Relaxed structures: amorphous Bi44Ge5Te51 oxide

A learned potential made each cell by melting and quenching, and DFT then relaxed it at 0 K.

A cell of the glass, with its volume free (Bi16Ge2O64Te18), relaxed in r2SCAN+rVV10:
100
Lattice="11.7736 0 0 0 11.7736 0 0 0 11.7736" pbc="T T T"
Bi 1.089 11.274 0.018
Te 8.783 4.327 0.335
O 7.298 3.153 0.466
O 8.166 0.422 0.817
O 5.194 1.121 0.899
O 11.132 1.053 0.86
O 0.493 8.305 1.145
Te 3.561 2.001 1.153
Te 3.503 8.878 1.19
O 5.992 6.746 1.458
O 5.168 9.658 1.48
O 11.613 3.718 1.599
Bi 9.528 10.673 1.639
O 8.495 5.278 1.916
Bi 7.03 1.729 2.046
Bi 1.611 5.061 2.031
O 1.887 11.563 2.249
O 4.997 3.393 2.382
Te 11.223 2.016 2.465
O 9.414 2.697 2.543
Bi 7.743 7.728 2.646
O 7.777 9.99 2.63
O 10.194 8.546 2.854
O 3.487 5.821 3.039
Te 0.233 8.317 3.127
O 0.332 6.399 3.245
O 10.101 0.068 3.388
Te 5.039 4.904 3.524
Bi 9.754 4.729 3.641
O 1.598 3.691 3.728
Bi 5.738 10.161 3.685
O 3.427 9.836 3.838
O 6.131 8.16 3.953
Te 2.199 11.231 4.057
O 3.456 0.852 4.254
O 8.597 6.675 4.488
O 7.972 4.082 4.747
O 4.361 4.05 5.086
O 11.608 8.409 5.204
O 11.089 3.595 5.278
Te 10.152 11.203 5.33
O 11.524 0.683 5.499
Te 1.117 4.073 5.508
Ge 7.739 5.623 5.616
O 5.87 0.482 5.743
O 8.716 0.729 5.794
O 6.19 6.193 6.133
Bi 3.944 1.725 6.184
O 7.403 10.047 6.231
O 1.777 2.503 6.256
O 4.878 9.31 6.45
Te 11.481 7.179 6.631
Te 2.993 8.756 6.824
Te 7.222 0.365 7.01
O 8.882 5.349 6.955
O 2.79 0.118 7.216
Bi 9.359 3.15 7.222
Bi 4.656 5.141 7.239
O 3.48 6.984 7.184
O 10.791 10.908 7.345
O 6.949 2.328 7.449
Te 6.507 8.949 7.456
O 10.035 7.883 7.563
O 1.012 8.121 7.616
Bi 0.4 0.866 7.742
O 11.306 3.806 7.922
O 3.139 9.282 8.612
O 6.255 5.024 8.715
O 0.912 5.639 8.686
O 10.106 1.43 8.819
O 5.86 10.231 8.777
O 4.261 2.567 8.861
O 8.319 9.447 8.886
Bi 8.332 6.103 9.044
Bi 10.508 9.535 9.053
O 8.643 3.871 9.235
Bi 3.383 11.313 9.233
Bi 6.506 2.991 9.491
O 3.449 5.185 9.526
O 1.536 3.013 9.575
O 1.235 11.376 9.553
Te 11.708 4.277 9.719
Te 2.031 6.722 9.829
O 7.592 0.643 9.866
Ge 3.182 3.475 9.918
O 10.362 5.928 10.042
O 0.402 7.919 10.373
O 6.445 7.869 10.524
Bi 7.186 10.09 10.533
Te 9.286 1.149 10.564
O 9.896 11.158 10.707
O 1.319 5.587 11.204
O 7.716 5.589 11.194
O 9.694 8.499 11.338
Te 5.618 6.455 11.448
O 2.62 1.019 11.542
O 3.77 3.422 11.62
O 2.939 10.012 11.567
Te 10.994 7.218 11.7
O 3.885 7.487 11.675

A cell of the glass, with its volume free (Bi16Ge2O66Te19), relaxed in r2SCAN+rVV10:
103
Lattice="11.9314 0 0 0 11.9314 0 0 0 11.9314" pbc="T T T"
O 8.238 3.582 0.239
O 10.641 4.273 0.307
O 5.649 8.729 0.47
Bi 11.054 8.731 0.503
O 4.466 11.165 0.656
O 3.808 3.023 0.79
Bi 2.773 9.332 0.822
Te 6.211 10.505 0.803
Te 9.231 5.409 0.869
O 6.92 1.34 0.976
O 5.358 5.355 1.021
Te 8.722 1.797 1.303
O 10.719 6.621 1.325
O 1.244 4.374 1.433
O 11.495 10.922 1.36
Te 3.568 4.792 1.489
O 0.874 8.266 1.709
Te 0.203 2.838 2.036
O 8.956 11.778 2.014
Bi 3.675 1.109 2.146
O 10.075 9.027 2.476
O 9.018 4.619 2.623
O 2.363 10.646 2.558
O 7.37 6.919 2.734
O 1.764 2.165 2.882
Te 10.58 11.297 3.005
O 11.301 1.108 3.162
O 4.106 8.852 3.227
O 5.281 11.922 3.265
Te 6.689 5.291 3.388
O 4.578 2.777 3.501
O 11.679 3.77 3.618
Bi 11.717 7.792 3.563
Bi 7.916 8.959 3.569
Te 6.758 0.742 4.135
O 4.997 6.083 4.065
Te 2.338 9.683 4.21
O 0.357 9.812 4.16
O 1.917 7.783 4.27
Ge 4.868 7.827 4.416
Bi 9.797 4.704 4.665
O 7.377 11 4.719
O 9.203 2.709 4.966
O 7.589 5.253 5.023
O 6.418 8.351 5.074
Bi 0.883 2.356 5.194
O 2.518 3.923 5.248
Te 4.175 2.912 5.336
O 9.246 8.8 5.27
O 3.109 1.352 5.437
O 5.828 1.319 5.665
O 3.995 8.078 5.933
O 11.361 3.751 6.345
Bi 2.57 6.322 6.321
O 11.019 0.966 6.403
O 0.156 6.388 6.408
Te 9.025 10.433 6.384
Ge 9.636 2.099 6.576
Te 3.804 11.385 6.653
O 8.347 0.895 6.928
O 2.027 11.045 7.005
Bi 5.847 8.369 7.411
O 7.628 9.745 7.418
O 4.427 5.86 7.631
O 1.035 1.98 7.682
Te 11.703 5.099 7.701
O 9.059 3.269 7.778
Bi 6.87 2.153 7.868
O 4.62 10.086 7.928
O 1.592 4.665 7.969
O 10.124 10.204 7.987
Te 0.081 0.357 8.102
O 4.022 0.736 8.076
O 2.362 7.439 8.316
O 6.563 0.168 8.704
O 10.476 1.081 9.048
Te 1 8.514 9.087
O 11.654 7.141 9.218
Te 9.104 7.424 9.184
Bi 2.173 2.755 9.34
O 7.2 7.474 9.307
Te 3.901 5.782 9.45
Te 4.995 11.759 9.677
Bi 9.143 11.065 9.785
O 1.179 0.797 9.892
O 7.571 2.435 9.9
Bi 9.636 3.018 10.114
O 5.522 4.947 10.054
O 4.581 7.426 10.109
O 4.778 1.565 10.408
O 0.601 3.6 10.438
O 9.31 5.98 10.356
O 9.266 8.849 10.438
O 11.254 10.832 10.639
O 1.449 8.352 10.894
O 6.727 10.928 10.984
Bi 6.289 6.873 11.34
Bi 6.059 3.041 11.454
Te 0.351 0.151 11.622
O 9.587 1.254 11.626
Bi 0.583 5.437 11.598
O 2.91 5.596 11.844
O 1.897 11.065 11.788

A cell of the glass, with its volume free (Bi16Ge2O64Te18), relaxed in r2SCAN+rVV10:
100
Lattice="11.8911 0 0 0 11.8911 0 0 0 11.8911" pbc="T T T"
O 8.882 8.895 0.119
O 4.899 2.222 0.17
O 3.613 6.806 0.206
O 8.157 2.214 0.334
O 1.277 5.535 0.551
Te 2.442 8.202 0.572
O 3.748 9.532 0.634
Te 2.937 4.668 0.717
O 2.041 2.853 0.783
Bi 8.201 4.45 0.811
Te 10.978 10.806 0.776
O 10.573 6.093 0.869
Te 7.267 8.063 0.932
Bi 7.566 11.873 0.885
O 0.367 0.269 1.042
Te 3.72 1.125 1.115
Bi 11.852 2.462 1.248
O 6.225 4.875 1.379
O 6.896 9.791 1.667
O 5.199 0.041 1.767
O 9.592 11.585 1.806
O 8.404 7.031 2.05
O 11.523 9.617 2.153
Te 11.736 6.224 2.303
O 5.831 7.676 2.424
O 0.001 4.381 2.633
O 3.737 2.113 2.732
Bi 4.834 9.71 2.685
O 7.488 0.875 2.886
O 2.895 8.067 2.995
Bi 5.413 5.711 3.144
O 0.101 1.944 3.37
O 9.365 2.768 3.576
O 10.27 6.139 3.677
Ge 8.616 6.785 3.903
Te 8.976 1.008 4.098
Bi 5.453 1.303 4.059
O 7.327 5.586 4.076
O 8.35 8.569 4.161
O 3.801 11.567 4.166
Bi 11.19 9.85 4.348
O 1.975 5.841 4.438
Bi 1.87 0.899 4.523
O 0.36 8.011 4.468
Bi 11.249 3.541 4.619
O 1.091 10.823 4.59
Te 2.216 7.664 4.71
O 6.128 10.243 4.747
O 5.593 3.57 4.997
O 7.709 1.54 5.423
O 5.121 7.49 5.369
Te 7.291 9.119 5.684
O 10.561 1.617 5.772
O 1.251 2.837 5.861
O 8.761 6.603 5.878
Te 7.042 3.962 6.122
O 8.439 10.554 6.185
Bi 4.01 10.769 6.18
O 5.159 0.639 6.301
Te 2.515 4.307 6.31
O 2.418 0.292 6.744
O 10.529 8.606 6.749
Ge 4.995 6.706 6.895
O 6.178 5.385 7.14
O 11.255 11.078 7.119
O 1.052 5.111 7.197
O 3.382 6.162 7.234
Te 10.094 6.792 7.184
Bi 6.998 0.647 7.426
Te 11.09 1.026 7.454
O 6.6 2.832 7.604
O 6.193 10.235 7.999
O 3.07 3.608 8.08
O 9.39 0.791 8.168
Bi 9.627 9.989 8.192
O 5.424 7.618 8.41
O 8.912 4.887 8.455
O 9.014 7.543 8.592
O 3.561 9.785 8.6
Bi 2.31 1.309 8.662
Te 1.272 9.573 9.029
Bi 2.095 5.361 9.246
O 4.231 0.959 9.328
Te 5.208 9.306 9.267
Te 11.02 4.051 9.429
Te 7.617 5.74 9.499
O 11.318 9.377 9.547
O 11.409 5.894 9.601
O 1.399 11.302 9.67
O 0.925 3.593 9.833
Bi 5.22 2.761 9.945
O 6.884 1.209 9.97
Te 8.66 1.854 10.387
O 1.874 8.483 10.514
O 7.277 4.186 10.612
O 3.441 4.359 10.822
O 9.306 0.184 10.942
O 8.644 6.241 11.035
O 10.361 3.637 11.123
Bi 10.395 7.521 11.094

A cell of the glass, with its volume free (Bi16GeO64Te19), relaxed in r2SCAN+rVV10:
100
Lattice="11.7998 0 0 0 11.7998 0 0 0 11.7998" pbc="T T T"
Te 11.471 4.817 0.106
O 3.47 1.845 0.197
Te 1.682 1.32 0.397
Bi 9.264 1.91 0.747
O 10.048 6.049 0.71
Te 2.606 9.177 0.653
O 5.93 2.748 0.933
O 5.822 7.964 1.007
Te 5.568 0.734 1.111
Bi 4.246 4.19 1.052
O 2.439 10.908 1.262
O 7.438 0.798 1.579
O 9.921 11.703 1.559
O 8.921 8.307 1.748
O 11.378 3.973 1.779
Te 10.659 7.671 1.803
O 6.142 10.512 1.804
O 1.521 1.822 2.224
Bi 7.195 6.595 2.152
O 3.601 8.543 2.155
O 2.526 5.395 2.434
O 5.561 5.079 2.548
Ge 5.306 9.176 2.603
Bi 8.359 11.062 2.877
O 4.055 2.905 2.953
O 10.757 9.387 3.332
Bi 1.125 3.666 3.372
O 10.532 6.629 3.391
O 6.41 8.075 3.448
Bi 6.167 3.202 3.496
Te 2.073 6.89 3.548
Te 3.527 1.105 3.801
O 8.83 1.123 3.872
Te 0.322 10.567 3.91
O 4.631 10.135 3.989
Te 9.412 4.637 4.261
O 7.97 5.984 4.311
O 5.213 1.248 4.637
O 11.038 3.22 4.696
O 3.553 7.258 4.682
O 1.36 9.219 4.719
O 1.223 5.757 4.781
O 2.428 2.196 4.995
Bi 9.356 7.771 5.144
O 11.046 11.249 5.287
O 2.617 11.565 5.303
O 5.409 3.83 5.433
Bi 9.853 1.593 5.643
O 8.513 3.559 5.578
Bi 3.641 9.337 5.601
O 10.123 5.688 5.779
O 8.231 9.795 6.374
O 5.586 8.393 6.501
Bi 5.308 5.907 6.578
O 0.374 1.652 6.746
Te 6.056 2.433 6.693
Bi 0.676 4.108 6.716
O 11.036 8.218 6.727
Te 2.126 0.937 6.767
O 7.968 7.159 6.916
Te 1.023 7.611 7.017
O 4.356 2.209 7.382
O 3.383 5.725 7.464
Te 7.15 8.787 7.528
O 1.258 10.991 7.512
O 6.448 4.037 7.725
Bi 9.049 5.07 7.72
Bi 10.432 10.431 7.714
O 10.677 3.698 7.809
O 0.608 6.023 7.965
O 9.14 0.406 8.32
O 1.61 3.487 8.62
O 1.476 8.552 8.577
O 3.717 11.122 8.616
O 6.448 1.316 8.666
O 5.97 6.249 8.81
O 9.172 8.926 8.794
Te 1.935 10.651 9.291
Bi 2.619 5.281 9.361
Bi 4.316 1.315 9.526
Bi 11.689 2.252 9.494
O 9.767 6.281 9.457
Te 7.749 0.189 9.629
O 1.795 0.79 9.684
O 11.497 10.816 9.652
Te 6.281 4.684 9.839
O 4.506 4.025 9.94
Te 9.184 7.83 10.351
O 8.272 1.68 10.645
O 10.33 3.703 10.948
Te 5.208 7.755 11.021
O 9.047 10.644 10.987
O 5.746 0.306 11.111
O 10.779 8.384 11.119
O 3.568 6.896 11.207
O 10.878 0.974 11.345
O 1.097 3.01 11.357
O 6.03 5.818 11.42
O 4.117 9.498 11.369
Te 10.801 10.834 11.55

A cell of the glass, with its volume free (Bi16Ge2O64Te18), relaxed in r2SCAN+rVV10:
100
Lattice="11.785 0 0 0 11.785 0 0 0 11.785" pbc="T T T"
O 2.126 8.538 0.064
O 9.506 2.653 0.199
O 7.916 8.734 0.258
O 5.56 7.62 0.406
O 8.429 11.66 0.488
Bi 7.295 6.351 0.706
Bi 9.742 9.8 0.797
O 2.336 11.14 0.839
Te 6.035 9.333 0.991
Bi 2.038 3.583 1.055
Bi 4.549 0.55 1.42
Te 10.463 5.199 1.429
Ge 2.562 9.503 1.491
O 0.395 5.914 1.685
O 0.777 1.891 1.798
O 6.503 1.701 1.855
O 3.827 2.467 1.961
O 4.24 9.388 1.983
Te 5.889 3.47 2.253
O 7.807 3.9 2.334
Bi 9.02 2.103 2.362
O 9.545 6.511 2.493
O 10.518 3.785 2.739
O 1.516 9.1 2.836
O 11.093 11.658 2.907
Te 1.052 0.504 3.019
O 6.35 6.693 3.04
O 8.755 8.923 3.243
O 3.949 5.108 3.449
Bi 1.761 7.055 3.643
O 4.609 0.461 3.936
O 1.4 4.44 4.035
O 5.689 3.133 4.114
Te 7.663 10.191 4.143
Ge 5.024 6.412 4.182
Bi 8.386 6.865 4.272
O 3.761 7.59 4.508
O 0.875 1.543 4.636
Te 3.082 3.741 4.565
O 9.196 2.172 4.721
Bi 11.053 9.702 4.827
Bi 11.285 3.565 4.975
O 10.434 5.691 5.146
O 6.872 8.828 5.121
Te 5.722 1.297 5.203
O 0.57 7.732 5.25
O 9.048 10.826 5.214
Te 4.269 10.094 5.364
O 5.885 5.842 5.604
O 9.808 8.183 5.863
O 2.599 10.669 5.939
O 3.126 4.812 6.096
O 4.525 2.162 6.321
O 5.474 11.348 6.262
Te 9.064 1.501 6.491
Te 10.935 6.777 6.618
O 11.506 10.691 6.645
O 10.895 1.799 6.781
Bi 1.159 0.575 6.854
O 4.615 9.015 6.93
O 8.302 3.111 7.116
O 0.056 4.567 7.1
Bi 5.029 4.457 7.28
Bi 6.598 7.484 7.393
O 9.173 6.275 7.518
Te 2.954 7.873 7.842
O 4.498 6.699 7.871
O 1.827 2.6 8.043
O 6.733 5.46 8.396
Te 0.905 4.072 8.697
Bi 8.646 4.602 8.753
Te 10.714 10.499 8.792
O 0.321 0.004 8.944
O 0.123 9.036 8.948
Bi 5.51 10.38 9.133
O 2.237 6.711 9.207
O 6.551 8.586 9.194
O 3.315 9.168 9.201
O 11.097 3.126 9.315
O 3.105 0.142 9.447
O 4.123 4.36 9.439
O 7.49 11.396 9.525
O 10.979 6.136 9.643
Te 3.699 1.91 9.803
O 9.56 1.222 9.85
Te 9.762 7.503 10.004
Bi 1.768 10.419 10.337
Te 4.489 5.88 10.5
O 8.43 6.252 10.529
Te 7.913 0.93 10.772
O 10.667 10.501 10.759
O 2.275 2.441 10.939
Te 11.082 2.146 11.008
O 4.883 1.457 11.202
Bi 1.136 6.718 11.153
O 5.337 10.337 11.358
O 5.837 4.992 11.523
O 0.067 3.834 11.734
O 3.018 5.527 11.702
O 10.531 7.793 11.718

A cell of the glass, with its volume free (Bi16Ge2O66Te19), relaxed in r2SCAN+rVV10:
103
Lattice="11.9552 0 0 0 11.9552 0 0 0 11.9552" pbc="T T T"
Te 9.367 7.309 0.046
Bi 11.799 9.781 0.247
Te 1.427 1.371 0.336
Te 4.038 8.868 0.509
O 10.073 11.796 0.649
O 7 1.015 0.699
Bi 10.52 3.656 0.745
O 0.873 6.612 0.738
O 5.867 9.034 0.876
O 9.352 8.937 0.968
O 3.477 10.546 1.121
Bi 7.956 10.961 1.167
O 7.993 3.639 1.415
Te 2.02 5.284 1.453
O 0.802 3.882 1.623
Te 6.14 5.175 1.752
O 7.53 6.431 1.805
O 0.952 0.602 2.021
O 4.97 6.454 2.521
O 10.226 2.552 2.622
Bi 6.305 8.26 3
O 8.658 11.938 2.959
Te 4.939 0.264 3.116
Bi 10.86 0.409 3.145
Bi 2.008 10.348 3.137
O 6.316 10.675 3.143
O 3.854 8.718 3.157
Bi 8.146 2.621 3.344
O 1.201 5.989 3.338
O 10.567 7.263 3.344
O 3.409 1.794 3.361
O 6.298 4.212 3.404
O 11.255 10.06 3.351
Te 11.364 5.573 3.628
Ge 10.279 8.872 4.13
O 8.54 9.15 4.06
O 3.728 11.223 4.143
Te 1.828 1.812 4.389
O 8.742 4.409 4.521
O 1.12 0.035 4.582
O 5.985 0.875 4.567
O 1.642 8.672 4.572
Te 3.479 7.688 4.727
Bi 7.682 11.137 4.859
O 5.453 7.923 5.115
O 9.762 0.897 5.266
Te 7.101 5.034 5.288
O 11.475 5.55 5.52
O 6.503 3.382 5.907
O 10.609 8.593 5.877
O 2.275 4.849 6.041
O 2.592 1.833 6.073
O 5.817 10.513 6.144
O 3.408 8.91 6.261
Te 9.243 7.081 6.435
Bi 1.248 9.238 6.734
Te 4.709 0.076 6.82
Ge 0.854 5.594 6.763
Te 10.572 0.675 6.964
Te 3.939 4.395 7.01
O 4.681 6.077 6.951
O 8.057 5.347 7.062
O 8.01 8.289 7.161
O 1.146 7.206 7.271
Bi 5.46 8.7 7.251
O 9.42 11.334 7.638
O 6.317 0.716 7.662
O 9.829 2.149 7.844
Bi 7.369 2.656 7.935
O 0.231 4.617 8.046
O 10.17 6.789 8.046
O 3.833 1.583 8.342
Te 1.922 1.669 8.315
O 4.455 10.847 8.317
O 1.552 11.786 8.311
O 5.717 4.094 8.645
O 2.996 4.543 8.685
O 2.299 9.064 8.679
Bi 10.171 4.65 8.792
O 6.93 9.896 8.852
Bi 8.97 9.406 9.016
Te 6.472 5.729 9.42
Bi 6.128 11.529 9.85
O 7.018 1.696 9.92
Te 2.594 10.363 9.948
O 7.905 4.727 10.108
O 2.082 2.073 10.221
Bi 3.817 3.691 10.437
O 10.886 10.47 10.385
Bi 0.797 6.542 10.491
O 11.082 5.171 10.639
O 8.269 7.776 10.563
O 4.304 9.455 10.631
O 8.424 11.293 10.56
Te 10.129 0.271 10.738
O 5.218 5.593 10.805
O 11.036 7.9 11.134
O 1.638 9.109 11.148
O 9.141 2.39 11.363
O 2.319 4.901 11.433
O 0.927 11.742 11.425
Te 7.272 2.617 11.67
O 11.655 2.046 11.844
